Relaxed surfaces of MnTiBa4O8 (Cmmm)

Miller indices refer to the conventional cell with roughly a = 5.6 Å, b = 13.2 Å, c = 5.6 Å. A slab's termination, or an adsorbate's site, needn't be the most stable one. Unless it was free, the lattice is the bulk crystal's, which may come from another functional.

A (010) slab with H added as an adsorbate (16 Ba, 1 H, 4 Mn, 32 O and 4 Ti atoms, net moment 1 μB), relaxed in r2SCAN+U with the first 20 atoms held:
57
Lattice="7.9266 0 0 0.0018 7.9266 0 0 0 26.3857" pbc="T T F"
Ba 3.959 0.002 6.693
Ba 7.921 0.003 6.695
O 1.971 1.981 6.694
O 5.938 1.983 6.669
Ba 3.958 3.966 6.694
Ba 7.923 3.965 6.693
O 1.976 5.944 6.669
O 5.937 5.947 6.696
O 1.972 0.027 8.599
O 0.018 1.982 8.6
Mn 1.976 1.985 8.603
O 3.925 1.982 8.597
Ti 5.939 1.986 8.596
O 1.974 3.934 8.599
O 5.936 3.993 8.599
Ti 1.977 5.947 8.597
O 3.983 5.945 8.6
Mn 5.939 5.946 8.603
O 7.89 5.947 8.599
O 5.939 7.899 8.599
Ba 3.958 0 10.528
Ba 7.921 3.964 10.51
Ba 7.919 0 10.558
O 1.975 1.982 10.566
O 5.932 1.982 10.579
Ba 3.958 3.965 10.559
O 1.976 5.947 10.58
O 5.937 5.948 10.566
O 7.925 3.959 13.208
O 3.957 0.002 13.288
O 3.958 3.965 13.348
O 7.922 0.002 13.37
Ba 2.024 1.927 13.364
Ba 5.895 1.924 13.38
Ba 2.021 6.006 13.376
Ba 5.895 6 13.371
Ti 7.926 3.963 15.02
O 2.013 0.001 15.326
O 5.903 0 15.329
O 3.956 2.017 15.315
O 1.986 3.965 15.313
Mn 3.961 3.964 15.312
O 5.923 3.965 15.315
O 3.96 5.914 15.315
Ti 3.956 0 15.37
Mn 7.923 7.924 15.354
O 7.918 2.161 15.467
O 7.916 5.771 15.46
Ba 1.98 1.975 17.236
Ba 5.938 1.975 17.244
O 3.957 3.966 17.208
Ba 1.979 5.95 17.243
Ba 5.94 5.95 17.239
O 3.952 0.002 17.291
O 7.926 7.925 17.27
O 7.918 3.963 18.175
H 7.905 3.98 19.138

A (010) slab with H added as an adsorbate (16 Ba, 1 H, 4 Mn, 32 O and 4 Ti atoms, net moment 1 μB), relaxed in r2SCAN+U with the first 20 atoms held:
57
Lattice="7.9266 0 0 0.0018 7.9266 0 0 0 26.3857" pbc="T T F"
Ba 3.959 0.002 6.693
Ba 7.921 0.003 6.695
O 1.971 1.981 6.694
O 5.938 1.983 6.669
Ba 3.958 3.966 6.694
Ba 7.923 3.965 6.693
O 1.976 5.944 6.669
O 5.937 5.947 6.696
O 1.972 0.027 8.599
O 0.018 1.982 8.6
Mn 1.976 1.985 8.603
O 3.925 1.982 8.597
Ti 5.939 1.986 8.596
O 1.974 3.934 8.599
O 5.936 3.993 8.599
Ti 1.977 5.947 8.597
O 3.983 5.945 8.6
Mn 5.939 5.946 8.603
O 7.89 5.947 8.599
O 5.939 7.899 8.599
Ba 3.956 0.002 10.538
Ba 7.918 0.001 10.545
Ba 3.956 3.964 10.529
Ba 7.92 3.965 10.538
O 1.964 1.972 10.566
O 5.948 1.97 10.58
O 1.961 5.957 10.58
O 5.949 5.956 10.566
O 3.957 3.967 13.12
O 3.957 0.003 13.373
O 7.92 0.003 13.367
Ba 1.973 1.983 13.351
Ba 5.935 1.984 13.371
O 7.921 3.965 13.373
Ba 1.977 5.945 13.37
Ba 5.94 5.948 13.35
Mn 3.957 3.966 15.158
O 1.945 0.005 15.334
Ti 3.954 0.001 15.343
O 5.969 0.001 15.334
Mn 7.918 0.003 15.316
O 7.92 1.954 15.335
Ti 7.919 3.966 15.344
O 7.921 5.979 15.333
O 3.957 2.027 15.387
O 2.016 3.964 15.389
O 5.899 3.969 15.391
O 3.959 5.907 15.389
O 7.919 0.003 17.249
O 3.957 0.004 17.269
Ba 1.953 1.965 17.257
Ba 5.953 1.969 17.254
O 7.92 3.967 17.27
Ba 1.959 5.963 17.255
Ba 5.959 5.969 17.258
O 3.956 3.968 18.228
H 3.959 3.966 19.192

A (010) slab (16 Ba, 4 Mn, 32 O and 4 Ti atoms), relaxed in r2SCAN+U with the first 20 atoms held:
56
Lattice="7.9266 0 0 0.0018 7.9266 0 0 0 26.3857" pbc="T T F"
Ba 3.959 0.002 6.693
Ba 7.921 0.003 6.695
O 1.971 1.981 6.694
O 5.938 1.983 6.669
Ba 3.958 3.966 6.694
Ba 7.923 3.965 6.693
O 1.976 5.944 6.669
O 5.937 5.947 6.696
O 1.972 0.027 8.599
O 0.018 1.982 8.6
Mn 1.976 1.985 8.603
O 3.925 1.982 8.597
Ti 5.939 1.986 8.596
O 1.974 3.934 8.599
O 5.936 3.993 8.599
Ti 1.977 5.947 8.597
O 3.983 5.945 8.6
Mn 5.939 5.946 8.603
O 7.89 5.947 8.599
O 5.939 7.899 8.599
Ba 3.956 0.001 10.536
Ba 7.92 3.965 10.537
Ba 7.918 0.002 10.55
O 1.975 1.985 10.56
O 5.933 1.985 10.576
Ba 3.955 3.965 10.55
O 1.976 5.942 10.576
O 5.936 5.944 10.561
O 3.956 0.001 13.308
O 7.919 0.001 13.32
Ba 1.974 1.984 13.334
Ba 5.937 1.983 13.348
O 3.956 3.965 13.326
O 7.92 3.964 13.308
Ba 1.976 5.945 13.347
Ba 5.938 5.946 13.334
O 1.946 0.002 15.285
Ti 3.956 0 15.287
Mn 7.92 -0.001 15.28
O 3.957 2.011 15.286
O 7.921 1.953 15.285
O 2.004 3.963 15.287
Mn 3.957 3.963 15.281
O 5.91 3.964 15.286
Ti 7.92 3.963 15.288
O 3.958 5.917 15.286
O 7.92 5.974 15.286
O 5.969 7.925 15.284
O 7.92 -0.001 17.188
Ba 1.976 1.981 17.189
Ba 5.94 1.981 17.188
O 3.958 3.963 17.19
O 7.922 3.962 17.214
Ba 1.977 5.942 17.189
Ba 5.939 5.945 17.189
O 3.959 7.925 17.213
